Relaxed surfaces of NaCuI2 (P3m1)

Miller indices refer to the conventional cell with roughly a = 4.4 Å, c = 7.4 Å. A slab's termination, or an adsorbate's site, needn't be the most stable one. Unless it was free, the lattice is the bulk crystal's, which may come from another functional.

A (11-20) slab (4 Cu, 8 I and 4 Na atoms), relaxed in r2SCAN with the first 8 atoms held:
16
Lattice="7.318 0 0 0 7.6294 0 0 0 21.4272" pbc="T T F"
I 1.877 1.272 9.612
Cu 4.435 1.272 9.612
Na 0.236 3.815 9.612
I 5.322 6.358 9.612
Na 0.236 0 11.815
I 5.322 2.543 11.815
I 1.877 5.086 11.815
Cu 4.435 5.086 11.815
I 1.811 5.034 7.107
Na 0.211 7.611 7.484
I 5.418 2.537 7.575
Cu 4.055 4.651 8.131
Cu 4.055 0.836 13.296
Na 0.211 3.797 13.944
I 5.418 6.352 13.853
I 1.811 1.219 14.32

A (11-20) slab with CO added as an adsorbate (1 C, 4 Cu, 8 I, 4 Na and 1 O atoms), relaxed in r2SCAN with the first 8 atoms held:
18
Lattice="7.318 0 0 0 7.6294 0 0 0 21.4272" pbc="T T F"
I 1.811 5.034 5.857
Na 0.211 7.611 6.234
I 5.418 2.537 6.325
Cu 4.055 4.651 6.881
I 1.877 1.272 8.362
Cu 4.435 1.272 8.362
Na 0.236 3.815 8.362
I 5.322 6.358 8.362
I 5.316 2.494 10.61
Cu 4.51 5.048 10.562
I 1.926 5.093 10.589
Na 0.428 0.134 10.828
I 5.464 6.342 12.626
Cu 4.534 1.193 12.938
Na 0.464 3.986 12.933
I 1.975 1.279 13.266
C 5.494 2.193 14.096
O 6.122 2.977 14.644

A (11-20) slab (4 Cu, 8 I and 4 Na atoms), relaxed in r2SCAN with the first 8 atoms held:
16
Lattice="7.318 0 0 0 7.6294 0 0 0 21.4272" pbc="T T F"
I 1.811 5.034 5.857
Na 0.211 7.611 6.234
I 5.418 2.537 6.325
Cu 4.055 4.651 6.881
I 1.877 1.272 8.362
Cu 4.435 1.272 8.362
Na 0.236 3.815 8.362
I 5.322 6.358 8.362
I 5.325 2.527 10.613
I 1.904 5.091 10.594
Cu 4.483 5.105 10.576
Na 0.421 0.131 10.876
Cu 4.1 0.877 12.167
I 5.445 6.364 12.638
Na 0.229 3.826 12.73
I 1.924 1.325 13.315
